Relaxed crystal structures

Rb2IrO3 (P21/m), relaxed in r2SCAN:
{"group": "P2_1/m", "cell": {"a": 6.497, "b": 7.531, "c": 6.704, "beta": 118.93}, "sites": [["Rb", "2a", 0, 0, 0], ["Rb", "2e", 0.3207, 0.25, 0.6604], ["Ir", "2e", 0.6598, 0.25, 0.3324], ["O", "2e", 0.3691, 0.25, 0.1001], ["O", "2e", 0.7635, 0.25, 0.6311], ["O", "2e", 0.8928, 0.25, 0.2549]]}

Fe2IrO6 (P42/mnm), relaxed in r2SCAN:
{"group": "P4_2/mnm", "cell": {"a": 4.487, "c": 9.067}, "sites": [["Ir", "2a", 0, 0, 0], ["Fe", "4e", 0, 0, 0.3329], ["O", "4f", 0.2972, 0.2972, 0], ["O", "8j", 0.3009, 0.3009, 0.3344]]}

La2FeIrO6 (P21/c), relaxed in r2SCAN:
{"group": "P2_1/n", "cell": {"a": 5.565, "b": 5.655, "c": 7.9, "beta": 90.02}, "sites": [["La", "4e", 0.9904, 0.0468, 0.2499], ["Fe", "2c", 0, 0.5, 0], ["Ir", "2b", 0.5, 0, 0], ["O", "4e", 0.0831, 0.482, 0.2466], ["O", "4e", 0.7086, 0.2953, 0.0441], ["O", "4e", 0.2031, 0.2105, 0.9557]]}

Fe3IrO6 (Pc), relaxed in r2SCAN:
{"group": "Pc", "cell": {"a": 7.465, "b": 5.051, "c": 5.466, "beta": 95.73}, "sites": [["Ir", "2a", 0.995, 0.25, 0.01], ["Fe", "2a", 0.4999, 0.7518, 0.4769], ["Fe", "2a", 0.7872, 0.2537, 0.4008], ["Fe", "2a", 0.299, 0.7465, 0.9057], ["O", "2a", 0.0609, 0.0988, 0.3541], ["O", "2a", 0.897, 0.564, 0.1919], ["O", "2a", 0.7438, 0.0937, 0.0354], ["O", "2a", 0.5532, 0.5913, 0.8475], ["O", "2a", 0.4042, 0.0561, 0.6898], ["O", "2a", 0.2493, 0.5967, 0.546]]}

FeIrSbO6 (P-421m), relaxed in r2SCAN:
{"group": "P-42_1m", "cell": {"a": 4.578, "c": 9.388}, "sites": [["Ir", "2c", 0, 0.5, 0.0822], ["Fe", "2c", 0, 0.5, 0.4208], ["Sb", "2c", 0, 0.5, 0.7427], ["O", "4e", 0.3041, 0.8041, 0.0833], ["O", "4e", 0.303, 0.803, 0.4143], ["O", "4e", 0.3052, 0.8052, 0.7518]]}

SnIrO4 (I41md), relaxed in r2SCAN:
{"group": "I4_1md", "cell": {"a": 6.544, "c": 6.4}, "sites": [["Ir", "4a", 0, 0, 0], ["Sn", "4a", 0, 0, 0.496], ["O", "8b", 0, 0.3038, 0.0033], ["O", "8b", 0, 0.3089, 0.4939]]}

CrIrSbO6 (P-421m), relaxed in r2SCAN:
{"group": "P-42_1m", "cell": {"a": 4.562, "c": 9.299}, "sites": [["Ir", "2c", 0, 0.5, 0.0834], ["Cr", "2c", 0, 0.5, 0.4184], ["Sb", "2c", 0, 0.5, 0.7402], ["O", "4e", 0.3057, 0.8057, 0.0848], ["O", "4e", 0.3037, 0.8037, 0.4189], ["O", "4e", 0.3077, 0.8077, 0.7473]]}

GeIrO4 (I41md), relaxed in r2SCAN:
{"group": "I4_1md", "cell": {"a": 6.304, "c": 6.061}, "sites": [["Ir", "4a", 0, 0, 0], ["Ge", "4a", 0, 0, 0.4979], ["O", "8b", 0, 0.3083, 0.992], ["O", "8b", 0, 0.3048, 0.5144]]}

GeIrO4 (P-421m), relaxed in r2SCANh:
{"group": "P-42_1m", "cell": {"a": 4.436, "c": 6.045}, "sites": [["Ir", "2c", 0, 0.5, 0.1273], ["Ge", "2c", 0, 0.5, 0.6187], ["O", "4e", 0.3092, 0.8092, 0.1349], ["O", "4e", 0.3028, 0.8028, 0.6134]]}

MnGeIrO6 (P-421m), relaxed in r2SCAN:
{"group": "P-42_1m", "cell": {"a": 4.437, "c": 8.916}, "sites": [["Ir", "2c", 0, 0.5, 0.0862], ["Mn", "2c", 0, 0.5, 0.4199], ["Ge", "2c", 0, 0.5, 0.7398], ["O", "4e", 0.3095, 0.8095, 0.0913], ["O", "4e", 0.3055, 0.8055, 0.4185], ["O", "4e", 0.3017, 0.8017, 0.7381]]}
